Relaxed crystal structures

BaSb2As (C2), relaxed in r2SCAN+rVV10:
{"group": "C2", "cell": {"a": 10.573, "b": 8.292, "c": 6.374, "beta": 112.57}, "sites": [["Ba", "4c", 0.1592, 0.01, 0.326], ["Sb", "4c", 0.0069, 0.4937, 0.2283], ["Sb", "4c", 0.8539, 0.7841, 0.1836], ["As", "4c", 0.8575, 0.2342, 0.2039]]}

InGaSb2 (Pna21), relaxed in r2SCAN+rVV10:
{"group": "Pna2_1", "cell": {"a": 7.69, "b": 8.897, "c": 7.334}, "sites": [["In", "4a", 0.0857, 0.624, 0], ["Ga", "4a", 0.079, 0.126, -0.0007], ["Sb", "4a", 0.073, 0.1145, 0.3614], ["Sb", "4a", 0.0947, 0.6354, 0.3851]]}

CsGaSb2 (P42/mnm), relaxed in r2SCAN+rVV10:
{"group": "P4_2/mnm", "cell": {"a": 5.903, "c": 16.469}, "sites": [["Cs", "4g", 0.2808, 0.7192, 0], ["Ga", "4d", 0, 0.5, 0.25], ["Sb", "8j", 0.1718, 0.1718, 0.1571]]}

KGaSb2 (P42/mnm), relaxed in r2SCAN+rVV10:
{"group": "P4_2/mnm", "cell": {"a": 5.773, "c": 15.756}, "sites": [["K", "4g", 0.2797, 0.7203, 0], ["Ga", "4d", 0, 0.5, 0.25], ["Sb", "8j", 0.1758, 0.1758, 0.1495]]}

NaGaSb2 (P42/mnm), relaxed in r2SCAN+rVV10:
{"group": "P4_2/mnm", "cell": {"a": 5.655, "c": 15.344}, "sites": [["Na", "4g", 0.2658, 0.7342, 0], ["Ga", "4d", 0, 0.5, 0.25], ["Sb", "8j", 0.1798, 0.1798, 0.1433]]}

NaGaSb2 (P21/c), relaxed in r2SCAN+rVV10:
{"group": "P2_1/n", "cell": {"a": 5.573, "b": 5.933, "c": 14.69, "beta": 86.08}, "sites": [["Na", "4e", 0.3356, 0.7682, 0.033], ["Ga", "4e", 0.0022, 0.6518, 0.2418], ["Sb", "4e", 0.2019, 0.3197, 0.1406], ["Sb", "4e", 0.8377, 0.9852, 0.142]]}

KInSb2 (P42/mnm), relaxed in r2SCAN+rVV10:
{"group": "P4_2/mnm", "cell": {"a": 5.999, "c": 16.183}, "sites": [["K", "4g", 0.2792, 0.7208, 0], ["In", "4d", 0, 0.5, 0.25], ["Sb", "8j", 0.1689, 0.1689, 0.1416]]}

SrHfSb2 (R-3m), relaxed in r2SCAN:
{"group": "R-3m", "cell": {"a": 4.291, "c": 22.646}, "sites": [["Hf", "3a", 0, 0, 0], ["Sr", "3b", 0, 0, 0.5], ["Sb", "6c", 0, 0, 0.2628]]}
